Relaxed point defects in InCdNaI3Br (Pnma)

Each is one defect in a periodic cell, named by the atoms that it adds and removes. Nearby atoms may have rearranged, and its site needn't be the most stable one. Unless it was free, the lattice is the bulk crystal's, which may come from another functional.

In in place of one I atom (Br12Cd12I35In13Na12, charge +2), relaxed in r2SCAN:
84
Lattice="0 -13.1423 0 -13.6616 0 0 0 0 -16.4731" pbc="T T T"
I -5.102 -7.657 -16.058
I -5.115 -3.293 -16.061
I -5.107 -12.054 -16.034
Br -1.073 -12.049 -15.106
Na -12.717 -9.866 -14.962
Br -1.048 -7.687 -15.043
Br -1.049 -3.264 -15.043
Na -12.719 -1.081 -14.964
Na -12.74 -5.478 -14.909
Cd -7.828 -12.047 -14.79
Cd -7.837 -7.634 -14.84
Cd -7.85 -3.319 -14.847
In -3.013 -9.834 -13.827
I -10.576 -7.667 -13.752
I -10.583 -3.285 -13.756
In -3.011 -1.129 -13.825
I -10.604 -12.048 -13.698
In -2.989 -5.479 -13.62
I -6.985 -9.828 -12.951
I -6.991 -5.47 -12.962
I -6.991 -1.13 -12.957
I -0.145 -9.93 -11.692
I -0.089 -5.479 -11.707
I -0.146 -1.034 -11.685
In -9.54 -9.488 -11.099
In -9.854 -5.477 -11.087
In -9.535 -1.472 -11.105
I -4.019 -12.052 -11.032
I -3.69 -7.716 -10.903
I -3.691 -3.243 -10.891
In -11.291 -12.052 -10.49
Cd -1.423 -12.053 -10.051
Cd -0.987 -7.646 -9.871
Cd -0.991 -3.326 -9.866
Na -5.869 -9.849 -9.692
Na -5.708 -5.479 -9.739
Na -5.87 -1.103 -9.693
Br -7.973 -12.051 -9.61
Br -7.842 -7.628 -9.596
Br -7.838 -3.323 -9.601
I -11.914 -7.714 -8.61
I -11.922 -3.242 -8.616
I -1.552 -9.971 -7.887
I -1.546 -0.996 -7.886
I -1.687 -5.491 -7.836
Br -5.81 -9.863 -6.835
Br -5.802 -5.474 -6.847
Br -5.812 -1.084 -6.837
Na -7.791 -12.046 -6.716
Na -7.805 -3.291 -6.655
Na -7.801 -7.653 -6.646
Cd -12.604 -5.479 -6.61
Cd -12.692 -9.647 -6.331
Cd -12.7 -1.305 -6.329
I -9.961 -1.058 -5.652
I -9.951 -9.893 -5.645
I -9.945 -5.478 -5.499
In -3.92 -12.045 -5.379
In -3.912 -7.667 -5.373
In -3.922 -3.281 -5.384
I -13.474 -12.046 -4.799
I -13.619 -7.564 -4.655
I -13.625 -3.393 -4.658
I -6.725 -3.275 -3.451
I -6.708 -12.049 -3.435
I -6.714 -7.683 -3.447
In -10.692 -12.045 -2.761
In -10.719 -7.656 -2.696
I -3.098 -5.473 -2.66
In -10.719 -3.288 -2.701
I -3.083 -1.096 -2.653
I -3.081 -9.858 -2.646
Cd -5.809 -5.478 -1.657
Cd -5.802 -9.864 -1.624
Cd -5.806 -1.097 -1.631
Na -0.996 -12.047 -1.518
Na -1.014 -7.668 -1.45
Na -1.012 -3.28 -1.451
Br -12.629 -9.863 -1.378
Br -12.631 -1.086 -1.381
Br -12.615 -5.475 -1.315
I -8.554 -5.476 -0.386
I -8.552 -9.876 -0.323
I -8.555 -1.075 -0.321

In in place of one I atom (Br12Cd12I35In13Na12, charge +4), loosely relaxed in r2SCAN:
84
Lattice="0 -13.1423 0 -13.6616 0 0 0 0 -16.4731" pbc="T T T"
I -5.028 -12.05 -16.137
I -5.147 -7.656 -16.003
I -5.151 -3.296 -15.995
Cd -7.74 -12.043 -15.128
Br -1.13 -12.048 -15.137
Na -12.872 -9.783 -15.055
Na -12.874 -1.168 -15.059
Br -1.087 -7.653 -15.002
Br -1.093 -3.295 -14.998
Na -12.774 -5.472 -14.843
Cd -7.854 -7.597 -14.75
Cd -7.863 -3.349 -14.748
I -10.749 -12.048 -14.464
In -3.088 -9.852 -13.965
In -3.095 -1.094 -13.964
In -3.051 -5.474 -13.698
I -10.486 -7.841 -13.403
I -10.497 -3.107 -13.415
I -6.972 -9.98 -12.994
I -6.968 -0.975 -12.997
I -6.99 -5.473 -12.805
In -11.204 -12.041 -11.643
I -13.498 -10.072 -11.625
I -0.062 -5.476 -11.633
I -13.48 -0.866 -11.621
I -3.878 -12.05 -11.118
In -9.257 -9.941 -11.107
In -9.231 -0.982 -11.085
I -3.554 -7.793 -10.98
In -10.07 -5.467 -10.994
I -3.556 -3.159 -10.983
Cd -1.348 -12.051 -9.97
Na -5.456 -5.478 -9.907
Br -8.054 -8.085 -9.688
Cd -0.983 -7.542 -9.687
Cd -0.996 -3.43 -9.673
Br -8.055 -2.865 -9.682
Na -5.584 -9.855 -9.572
Na -5.582 -1.095 -9.564
Br -7.737 -12.045 -9.546
I -11.938 -7.688 -8.542
I -11.947 -3.272 -8.541
I -1.572 -9.963 -7.886
I -1.578 -1.006 -7.887
I -1.81 -5.49 -7.729
Br -6.029 -5.482 -7.144
Br -5.816 -9.828 -6.754
Br -5.816 -1.125 -6.748
Na -7.773 -12.05 -6.565
Na -7.882 -7.692 -6.633
Na -7.877 -3.265 -6.627
Cd -12.602 -5.482 -6.496
Cd -12.713 -9.655 -6.263
Cd -12.714 -1.308 -6.265
I -9.975 -9.906 -5.585
I -9.977 -1.054 -5.583
I -9.938 -5.478 -5.451
In -3.883 -12.045 -5.351
In -4.006 -7.593 -5.358
In -3.994 -3.359 -5.346
I -13.527 -12.051 -4.781
I -0.015 -7.553 -4.628
I -0.021 -3.407 -4.631
I -6.742 -12.042 -3.442
I -6.785 -7.591 -3.446
I -6.783 -3.355 -3.441
In -10.725 -12.05 -2.745
I -3.111 -9.811 -2.72
In -10.772 -7.642 -2.693
In -10.768 -3.31 -2.688
I -3.111 -1.143 -2.723
I -3.135 -5.478 -2.571
Cd -5.821 -9.792 -1.745
Cd -5.819 -1.153 -1.737
Na -1.018 -12.047 -1.579
Cd -5.85 -5.475 -1.58
Br -12.687 -9.848 -1.417
Na -1.037 -7.64 -1.442
Na -1.033 -3.314 -1.437
Br -12.687 -1.107 -1.418
Br -12.64 -5.476 -1.238
I -8.543 -9.784 -0.381
I -8.545 -1.159 -0.382
I -8.667 -5.474 -0.214

In in place of one I atom (Br12Cd12I35In13Na12, charge -2), relaxed in r2SCAN:
84
Lattice="0 -13.1423 0 -13.6616 0 0 0 0 -16.4731" pbc="T T T"
I -5.11 -12.055 -16.026
I -5.111 -7.682 -16.031
I -5.104 -3.28 -16.032
Br -1.103 -7.642 -15.197
Br -1.104 -3.312 -15.194
Br -1.047 -12.048 -15.115
Cd -7.906 -12.054 -14.857
Na -12.754 -9.815 -14.923
Na -12.777 -5.48 -14.92
Na -12.759 -1.143 -14.92
Cd -7.902 -7.671 -14.837
Cd -7.895 -3.293 -14.84
I -10.643 -12.051 -13.835
I -10.627 -7.67 -13.762
I -10.623 -3.287 -13.762
In -2.97 -9.825 -13.707
In -3.044 -5.474 -13.724
In -2.97 -1.125 -13.7
I -7.056 -9.877 -12.964
I -7.014 -5.482 -13.003
I -7.053 -1.091 -12.962
I -0.209 -9.715 -11.862
I -0.206 -1.232 -11.859
I -0.282 -5.473 -11.761
I -3.867 -7.624 -11.073
I -3.866 -3.321 -11.066
I -3.823 -12.044 -11.023
In -9.789 -9.841 -10.992
In -9.958 -5.476 -10.986
In -9.798 -1.11 -11.01
Cd -1.078 -12.038 -10.001
Cd -1.127 -7.707 -9.876
Na -5.944 -5.475 -9.855
Cd -1.124 -3.233 -9.87
Na -5.802 -9.857 -9.655
Na -5.806 -1.092 -9.679
Br -7.908 -7.725 -9.616
Br -7.911 -3.231 -9.619
Br -7.916 -12.046 -9.509
I -11.894 -7.529 -8.817
I -11.889 -3.423 -8.819
In -12.822 -12.043 -8.09
I -1.721 -5.468 -7.861
I -2.117 -9.555 -7.831
I -2.091 -1.376 -7.814
Br -5.754 -5.484 -7.001
Br -5.8 -9.825 -6.772
Br -5.79 -1.13 -6.791
Cd -12.246 -9.805 -6.675
Na -7.725 -7.65 -6.696
Cd -12.544 -5.474 -6.673
Na -7.704 -3.313 -6.703
Cd -12.2 -1.139 -6.692
Na -7.685 -12.054 -6.594
In -3.743 -7.667 -5.572
I -9.794 -5.478 -5.616
In -3.732 -3.284 -5.587
In -3.484 -12.048 -5.435
I -9.616 -9.805 -5.298
I -9.598 -1.158 -5.29
I -13.362 -7.67 -4.837
I -13.348 -3.271 -4.843
I -0.044 -12.052 -4.5
I -6.588 -12.053 -3.438
I -6.652 -7.616 -3.438
I -6.646 -3.345 -3.435
In -10.89 -12.051 -2.899
In -10.612 -7.644 -2.794
In -10.621 -3.321 -2.784
I -3.044 -9.835 -2.663
I -3.038 -1.115 -2.667
I -2.95 -5.48 -2.596
Cd -5.771 -9.847 -1.662
Cd -5.764 -1.113 -1.66
Na -0.893 -7.663 -1.607
Cd -5.69 -5.48 -1.644
Na -0.897 -3.3 -1.602
Na -0.912 -12.048 -1.504
Br -12.562 -9.781 -1.312
Br -12.574 -5.477 -1.339
Br -12.564 -1.181 -1.309
I -8.565 -9.855 -0.409
I -8.565 -5.481 -0.386
I -8.562 -1.105 -0.408

In in place of one I atom (Br12Cd12I35In13Na12, charge -4), relaxed in r2SCAN:
84
Lattice="0 -13.1423 0 -13.6616 0 0 0 0 -16.4731" pbc="T T T"
I -5.054 -12.045 -16.036
I -5.101 -7.683 -16.05
I -5.097 -3.272 -16.048
Br -1.136 -7.61 -15.273
Br -1.128 -3.331 -15.268
Br -1.014 -12.042 -15.112
Na -12.757 -5.475 -15.005
Na -12.766 -9.77 -14.92
Na -12.754 -1.155 -14.926
Cd -7.923 -7.681 -14.801
Cd -7.916 -3.264 -14.795
Cd -7.898 -12.046 -14.726
I -10.658 -7.622 -13.898
I -10.66 -3.318 -13.905
In -3.018 -5.471 -13.764
I -10.643 -12.044 -13.712
In -2.983 -9.845 -13.591
In -2.972 -1.094 -13.601
I -6.977 -9.84 -12.994
I -6.985 -5.475 -13.01
I -6.975 -1.103 -12.992
I -0.213 -9.66 -11.904
I -0.208 -1.286 -11.907
I -0.311 -5.478 -11.821
I -3.853 -7.64 -11.014
I -3.853 -3.306 -11.024
I -3.853 -12.043 -10.936
In -9.861 -5.472 -10.899
In -10.356 -10.114 -10.679
In -10.35 -0.851 -10.692
Cd -1.073 -7.701 -9.885
Cd -1.07 -3.252 -9.895
Na -5.922 -5.472 -9.758
Na -6 -9.853 -9.742
Na -5.998 -1.1 -9.741
Cd -1.14 -12.041 -9.591
Br -7.955 -12.049 -9.473
Br -7.872 -7.597 -9.508
Br -7.873 -3.35 -9.501
In -12.107 -12.058 -9.094
I -11.926 -7.471 -8.794
I -11.926 -3.488 -8.79
I -1.788 -5.48 -7.878
I -2.025 -9.555 -7.766
I -2.024 -1.401 -7.771
Cd -12.285 -10.287 -6.974
Cd -12.301 -0.685 -6.973
Br -5.718 -5.473 -6.868
Br -5.755 -9.851 -6.818
Br -5.751 -1.099 -6.815
Na -7.711 -7.685 -6.66
Na -7.701 -3.263 -6.651
Na -7.717 -12.054 -6.582
Cd -12.601 -5.485 -6.597
In -3.724 -7.669 -5.577
I -9.78 -5.478 -5.591
In -3.705 -3.286 -5.569
In -3.475 -12.047 -5.474
I -9.662 -9.843 -5.324
I -9.67 -1.115 -5.324
I -13.344 -7.728 -4.838
I -13.348 -3.242 -4.836
I -13.622 -12.058 -4.545
I -6.554 -12.05 -3.453
I -6.642 -7.65 -3.44
I -6.636 -3.301 -3.432
In -10.788 -12.051 -2.92
In -10.629 -7.675 -2.896
In -10.629 -3.285 -2.896
I -3.008 -9.85 -2.679
I -3.007 -1.104 -2.668
I -2.985 -5.48 -2.609
Na -0.844 -7.643 -1.693
Na -0.844 -3.316 -1.683
Cd -5.753 -9.863 -1.621
Cd -5.731 -5.479 -1.632
Cd -5.747 -1.088 -1.616
Na -0.855 -12.047 -1.51
Br -12.551 -5.48 -1.4
Br -12.556 -9.794 -1.312
Br -12.553 -1.161 -1.315
I -8.552 -9.895 -0.392
I -8.523 -5.473 -0.408
I -8.545 -1.054 -0.391

In in place of one I atom (Br12Cd12I35In13Na12, charge +3, atomic moments summing to 0.7 μB), relaxed in r2SCAN:
84
Lattice="0 -13.1423 0 -13.6616 0 0 0 0 -16.4731" pbc="T T T"
I -5.067 -12.054 -16.066
I -5.12 -7.671 -16.013
I -5.124 -3.285 -16.016
Br -1.096 -12.05 -15.148
Na -12.791 -9.816 -15.05
Na -12.79 -1.138 -15.051
Cd -7.783 -12.047 -14.976
Br -1.05 -7.666 -15.025
Br -1.051 -3.287 -15.022
Na -12.719 -5.479 -14.862
Cd -7.858 -7.622 -14.779
Cd -7.865 -3.329 -14.782
I -10.706 -12.049 -14.145
In -3.015 -9.844 -13.88
In -3.015 -1.116 -13.876
In -3.008 -5.478 -13.662
I -10.545 -7.751 -13.541
I -10.551 -3.203 -13.541
I -6.989 -9.918 -12.957
I -6.996 -1.04 -12.955
I -6.989 -5.476 -12.88
I -0.093 -9.992 -11.676
I -0.078 -5.475 -11.676
I -0.092 -0.957 -11.674
In -11.324 -12.046 -11.235
I -3.982 -12.052 -11.074
In -10.018 -5.477 -11.058
In -9.35 -9.761 -11.011
In -9.35 -1.19 -11.003
I -3.654 -7.728 -10.926
I -3.654 -3.226 -10.929
Cd -1.442 -12.049 -9.957
Cd -0.979 -7.618 -9.813
Na -5.702 -5.475 -9.847
Cd -0.984 -3.342 -9.805
Na -5.69 -9.853 -9.578
Br -7.918 -7.867 -9.625
Br -7.92 -3.086 -9.625
Na -5.686 -1.1 -9.578
Br -7.8 -12.049 -9.534
I -11.917 -7.741 -8.611
I -11.919 -3.21 -8.61
I -1.586 -9.955 -7.87
I -1.592 -1.009 -7.869
I -1.703 -5.482 -7.802
Br -5.914 -5.478 -7
Br -5.798 -9.833 -6.747
Br -5.798 -1.12 -6.747
Na -7.752 -12.049 -6.609
Na -7.844 -7.67 -6.625
Cd -12.614 -5.478 -6.594
Na -7.844 -3.283 -6.624
Cd -12.688 -9.65 -6.305
Cd -12.694 -1.306 -6.306
I -9.947 -9.902 -5.6
I -9.951 -1.054 -5.605
I -9.96 -5.481 -5.518
In -3.95 -7.612 -5.367
In -3.949 -3.342 -5.369
In -3.878 -12.047 -5.336
I -13.491 -12.048 -4.798
I -13.635 -7.55 -4.654
I -13.638 -3.405 -4.653
I -6.72 -12.046 -3.423
I -6.74 -7.623 -3.439
I -6.745 -3.329 -3.443
In -10.689 -12.048 -2.749
I -3.089 -9.824 -2.678
In -10.744 -7.641 -2.704
In -10.744 -3.308 -2.706
I -3.097 -1.127 -2.685
I -3.098 -5.477 -2.59
Cd -5.803 -9.821 -1.67
Cd -5.81 -1.134 -1.674
Na -1.003 -12.049 -1.566
Cd -5.821 -5.476 -1.591
Br -12.65 -9.853 -1.424
Na -1.014 -7.658 -1.445
Na -1.016 -3.298 -1.444
Br -12.654 -1.103 -1.425
Br -12.624 -5.477 -1.267
I -8.555 -9.813 -0.354
I -8.564 -1.138 -0.357
I -8.623 -5.477 -0.28

In in place of one I atom (Br12Cd12I35In13Na12, charge +1, atomic moments summing to 0.5 μB), relaxed in r2SCAN:
84
Lattice="0 -13.1423 0 -13.6616 0 0 0 0 -16.4731" pbc="T T T"
I -5.13 -12.048 -16.069
I -5.128 -7.672 -16.063
I -5.125 -3.288 -16.059
Br -1.053 -12.052 -15.113
Br -1.065 -7.649 -15.091
Br -1.064 -3.304 -15.091
Na -12.707 -9.838 -14.978
Na -12.704 -1.113 -14.976
Na -12.706 -5.48 -14.898
Cd -7.874 -12.048 -14.825
Cd -7.859 -7.658 -14.822
Cd -7.867 -3.293 -14.823
I -10.616 -12.046 -13.803
I -10.564 -7.67 -13.769
I -10.576 -3.287 -13.773
In -2.972 -9.861 -13.729
In -2.975 -5.481 -13.653
In -2.968 -1.102 -13.731
I -6.981 -9.873 -12.973
I -6.984 -5.477 -12.969
I -6.987 -1.082 -12.974
I -0.125 -9.757 -11.834
I -0.127 -1.206 -11.83
I -0.104 -5.473 -11.695
In -9.643 -9.793 -11.056
In -9.786 -5.475 -11.067
In -9.64 -1.163 -11.052
I -3.755 -12.049 -10.905
I -3.723 -7.686 -10.895
I -3.724 -3.276 -10.888
In -11.967 -12.052 -10.282
Cd -1.005 -7.654 -9.883
Cd -1.011 -3.309 -9.882
Na -5.821 -5.479 -9.754
Cd -1.177 -12.048 -9.69
Na -5.837 -9.871 -9.736
Na -5.831 -1.086 -9.744
Br -7.895 -12.053 -9.599
Br -7.857 -7.686 -9.612
Br -7.855 -3.268 -9.612
I -11.908 -7.722 -8.606
I -11.924 -3.225 -8.61
I -1.66 -9.788 -7.754
I -1.665 -5.48 -7.827
I -1.665 -1.168 -7.758
Br -5.79 -9.858 -6.85
Br -5.793 -5.478 -6.872
Br -5.789 -1.094 -6.855
Na -7.774 -12.049 -6.715
Na -7.796 -7.663 -6.707
Na -7.796 -3.289 -6.71
Cd -12.573 -5.473 -6.624
Cd -12.713 -9.607 -6.338
Cd -12.722 -1.336 -6.334
I -9.951 -9.892 -5.642
I -9.959 -1.061 -5.636
I -9.9 -5.477 -5.519
In -3.896 -12.048 -5.398
In -3.891 -7.658 -5.411
In -3.886 -3.298 -5.418
I -13.48 -12.041 -4.844
I -13.556 -7.532 -4.603
I -13.564 -3.418 -4.605
I -6.693 -12.048 -3.477
I -6.69 -7.679 -3.475
I -6.696 -3.279 -3.475
In -10.679 -12.045 -2.777
I -3.073 -9.858 -2.667
In -10.684 -7.653 -2.689
In -10.682 -3.297 -2.686
I -3.069 -1.099 -2.672
I -3.087 -5.473 -2.639
Cd -5.802 -9.861 -1.639
Cd -5.808 -5.479 -1.65
Cd -5.8 -1.102 -1.638
Na -0.989 -12.048 -1.518
Na -1.002 -7.661 -1.461
Na -0.996 -3.289 -1.462
Br -12.629 -9.865 -1.395
Br -12.627 -1.085 -1.395
Br -12.578 -5.477 -1.297
I -8.562 -9.87 -0.37
I -8.551 -5.477 -0.388
I -8.574 -1.082 -0.378

In in place of one I atom (Br12Cd12I35In13Na12, charge -1, atomic moments summing to 0.6 μB), relaxed in r2SCAN:
84
Lattice="0 -13.1423 0 -13.6616 0 0 0 0 -16.4731" pbc="T T T"
I -5.104 -12.068 -16.049
I -5.107 -7.684 -16.047
I -5.098 -3.262 -16.05
Br -1.031 -12.055 -15.111
Br -1.079 -7.673 -15.109
Br -1.049 -3.256 -15.129
Cd -7.888 -12.056 -14.869
Na -12.733 -9.852 -14.911
Cd -7.898 -7.675 -14.854
Na -12.76 -5.479 -14.922
Cd -7.889 -3.281 -14.86
Na -12.71 -1.097 -14.911
I -10.61 -12.049 -13.814
I -10.619 -7.676 -13.777
I -10.612 -3.282 -13.763
In -2.97 -9.856 -13.71
In -3.03 -5.451 -13.731
In -2.92 -1.092 -13.665
I -7.043 -9.869 -12.981
I -7.005 -5.471 -13.025
I -7.042 -1.092 -12.979
I -0.258 -5.437 -11.769
I -0.199 -9.811 -11.742
I -0.157 -1.066 -11.68
I -3.861 -7.62 -11.136
In -9.82 -5.491 -11.073
I -3.855 -12.021 -10.964
In -9.753 -9.865 -11.015
I -3.833 -3.293 -11.043
In -9.774 -1.105 -11.03
Cd -1.157 -7.626 -9.95
Na -5.895 -5.478 -9.858
Cd -1.115 -3.192 -9.88
Cd -1.209 -11.885 -9.775
Na -5.828 -1.098 -9.69
Na -5.809 -9.847 -9.644
Br -7.879 -7.708 -9.632
Br -7.885 -3.264 -9.629
Br -7.914 -12.052 -9.516
I -11.925 -7.577 -8.805
I -11.843 -3.506 -8.828
In -12.8 -12.234 -7.852
I -2.132 -9.507 -7.883
I -1.725 -5.413 -7.89
I -1.998 -1.246 -7.819
Br -5.743 -5.501 -6.98
Br -5.822 -9.821 -6.765
Cd -12.484 -9.676 -6.791
Br -5.767 -1.145 -6.81
Na -7.753 -7.663 -6.721
Na -7.686 -3.35 -6.72
Cd -11.99 -1.401 -6.734
Na -7.684 -12.055 -6.616
Cd -12.575 -5.49 -6.647
I -9.829 -5.503 -5.588
In -3.754 -3.262 -5.554
I -9.792 -9.876 -5.526
In -3.824 -7.643 -5.506
In -3.602 -12.025 -5.379
I -9.515 -1.201 -5.269
I -13.455 -7.663 -4.838
I -13.355 -3.264 -4.842
I -0.036 -11.997 -4.661
I -6.611 -12.049 -3.463
I -6.668 -7.642 -3.453
I -6.606 -3.355 -3.447
In -10.891 -12.03 -2.929
In -10.652 -7.691 -2.838
I -3.049 -9.843 -2.653
In -10.636 -3.336 -2.746
I -3.038 -1.104 -2.694
I -2.954 -5.485 -2.617
Cd -5.78 -9.856 -1.66
Cd -5.768 -1.111 -1.668
Cd -5.693 -5.492 -1.643
Na -0.921 -12.06 -1.527
Na -0.94 -7.674 -1.513
Na -0.901 -3.289 -1.548
Br -12.604 -9.814 -1.33
Br -12.59 -5.506 -1.35
Br -12.576 -1.141 -1.341
I -8.564 -9.865 -0.423
I -8.554 -5.486 -0.395
I -8.564 -1.107 -0.429

In in place of one I atom (Br12Cd12I35In13Na12, charge -3, atomic moments summing to 0.5 μB), relaxed in r2SCAN:
84
Lattice="0 -13.1423 0 -13.6616 0 0 0 0 -16.4731" pbc="T T T"
I -5.058 -12.046 -16.058
I -5.094 -7.676 -16.062
I -5.095 -3.274 -16.061
Br -1.109 -7.616 -15.253
Br -1.111 -3.331 -15.252
Br -1.033 -12.046 -15.149
Na -12.734 -5.475 -14.974
Na -12.749 -9.806 -14.94
Na -12.751 -1.143 -14.931
Cd -7.932 -7.69 -14.79
Cd -7.931 -3.259 -14.79
Cd -7.91 -12.046 -14.728
I -10.654 -7.657 -13.829
I -10.655 -3.291 -13.828
I -10.654 -12.045 -13.704
In -3.008 -9.832 -13.696
In -3.033 -5.474 -13.743
In -3.01 -1.121 -13.698
I -6.989 -9.853 -12.995
I -6.98 -5.475 -13.019
I -6.988 -1.097 -12.994
I -0.234 -9.671 -11.913
I -0.237 -1.277 -11.912
I -0.335 -5.476 -11.799
I -3.815 -12.045 -10.989
I -3.886 -7.65 -11.014
In -9.836 -5.478 -10.962
I -3.887 -3.299 -11.012
In -10.556 -10.212 -10.509
In -10.565 -0.756 -10.528
Cd -1.102 -12.039 -9.858
Cd -1.137 -7.69 -9.89
Cd -1.135 -3.261 -9.89
Na -6.039 -9.856 -9.768
Na -5.988 -5.475 -9.791
Na -6.044 -1.095 -9.781
Br -7.929 -7.637 -9.535
Br -7.93 -3.314 -9.538
Br -8.005 -12.045 -9.448
I -11.932 -7.473 -8.835
I -11.93 -3.482 -8.837
In -12.311 -12.051 -8.658
I -1.963 -9.621 -7.821
I -1.761 -5.474 -7.848
I -1.951 -1.327 -7.822
Br -5.728 -9.849 -6.853
Br -5.695 -5.474 -6.911
Br -5.727 -1.102 -6.86
Cd -12.222 -10.029 -6.8
Cd -12.205 -0.933 -6.803
Na -7.671 -7.662 -6.685
Na -7.673 -3.289 -6.687
Na -7.67 -12.048 -6.575
Cd -12.559 -5.482 -6.626
In -3.716 -7.707 -5.609
I -9.773 -5.478 -5.606
In -3.709 -3.244 -5.615
In -3.468 -12.05 -5.5
I -9.601 -9.821 -5.308
I -9.597 -1.136 -5.303
I -13.304 -7.75 -4.88
I -13.297 -3.21 -4.885
I -13.536 -12.052 -4.576
I -6.539 -12.047 -3.454
I -6.613 -7.645 -3.45
I -6.616 -3.307 -3.449
In -10.767 -12.046 -2.869
In -10.576 -7.655 -2.828
In -10.584 -3.301 -2.819
I -2.989 -9.85 -2.695
I -2.961 -5.477 -2.662
I -2.992 -1.104 -2.691
Na -0.863 -7.644 -1.66
Na -0.862 -3.31 -1.656
Na -0.854 -12.048 -1.557
Cd -5.731 -9.858 -1.631
Cd -5.701 -5.476 -1.644
Cd -5.734 -1.097 -1.632
Br -12.557 -5.477 -1.409
Br -12.541 -9.784 -1.333
Br -12.541 -1.17 -1.327
I -8.539 -9.886 -0.393
I -8.528 -5.473 -0.389
I -8.541 -1.06 -0.392

In in place of one Na atom (Br12Cd12I36In13Na11, charge +2), loosely relaxed in r2SCAN:
84
Lattice="0 -13.1423 0 -13.6616 0 0 0 0 -16.4731" pbc="T T T"
I -5.157 -12.047 -16.194
I -5.109 -7.637 -16.077
I -5.113 -3.321 -16.077
Br -1.086 -12.049 -15.079
Br -1.041 -7.665 -15.12
Br -1.041 -3.29 -15.121
Na -12.724 -5.478 -14.951
Na -12.735 -9.877 -14.933
Na -12.735 -1.08 -14.932
Cd -7.898 -12.047 -14.839
Cd -7.873 -7.664 -14.816
Cd -7.873 -3.291 -14.809
I -10.623 -12.051 -13.81
I -10.6 -7.684 -13.772
I -10.603 -3.275 -13.767
In -2.974 -9.845 -13.692
In -2.955 -5.479 -13.65
In -2.975 -1.113 -13.689
I -7.011 -9.884 -12.994
I -7.002 -5.48 -13.004
I -7.015 -1.07 -12.989
I -0.19 -9.864 -11.706
I -0.148 -5.476 -11.693
I -0.19 -1.09 -11.706
In -9.932 -9.753 -11.143
In -9.936 -1.2 -11.149
In -9.778 -5.477 -11.015
I -3.858 -12.047 -10.94
I -3.783 -7.667 -10.901
I -3.781 -3.292 -10.904
Cd -1.148 -12.049 -9.911
Cd -1.067 -7.657 -9.89
Cd -1.062 -3.297 -9.893
Na -5.912 -9.848 -9.805
Na -5.869 -5.478 -9.786
Na -5.904 -1.113 -9.807
Br -7.88 -7.676 -9.623
Br -7.879 -3.28 -9.629
Br -8.043 -12.05 -9.168
I -12.018 -12.048 -8.669
I -11.937 -7.704 -8.631
I -11.936 -3.247 -8.63
I -1.827 -9.862 -7.848
I -1.674 -5.476 -7.789
I -1.819 -1.094 -7.849
Br -5.719 -5.475 -6.871
Br -5.854 -10.052 -6.83
Na -7.776 -7.589 -6.757
Na -7.778 -3.359 -6.766
Br -5.854 -0.905 -6.831
Cd -12.72 -9.889 -6.701
Cd -12.714 -1.062 -6.699
Cd -12.585 -5.476 -6.597
In -7.722 -12.048 -6.49
I -9.703 -9.954 -5.734
I -9.704 -1.001 -5.728
I -9.875 -5.474 -5.544
In -3.786 -7.598 -5.366
In -3.8 -3.344 -5.378
In -3.52 -12.05 -5.323
I -13.409 -12.048 -4.778
I -13.375 -7.738 -4.782
I -13.38 -3.211 -4.784
I -6.716 -12.047 -3.564
I -6.654 -7.658 -3.515
I -6.666 -3.29 -3.511
I -3.052 -5.472 -2.781
I -3.064 -9.86 -2.703
In -10.649 -7.648 -2.698
In -10.648 -3.305 -2.702
I -3.069 -1.092 -2.707
In -10.705 -12.047 -2.616
Cd -5.802 -5.476 -1.652
Cd -5.79 -9.768 -1.625
Cd -5.792 -1.185 -1.618
Na -0.974 -12.047 -1.468
Na -0.938 -7.686 -1.523
Na -0.935 -3.262 -1.524
Br -12.588 -9.888 -1.36
Br -12.564 -5.477 -1.422
Br -12.588 -1.061 -1.359
I -8.549 -9.837 -0.418
I -8.566 -5.476 -0.405
I -8.553 -1.114 -0.411
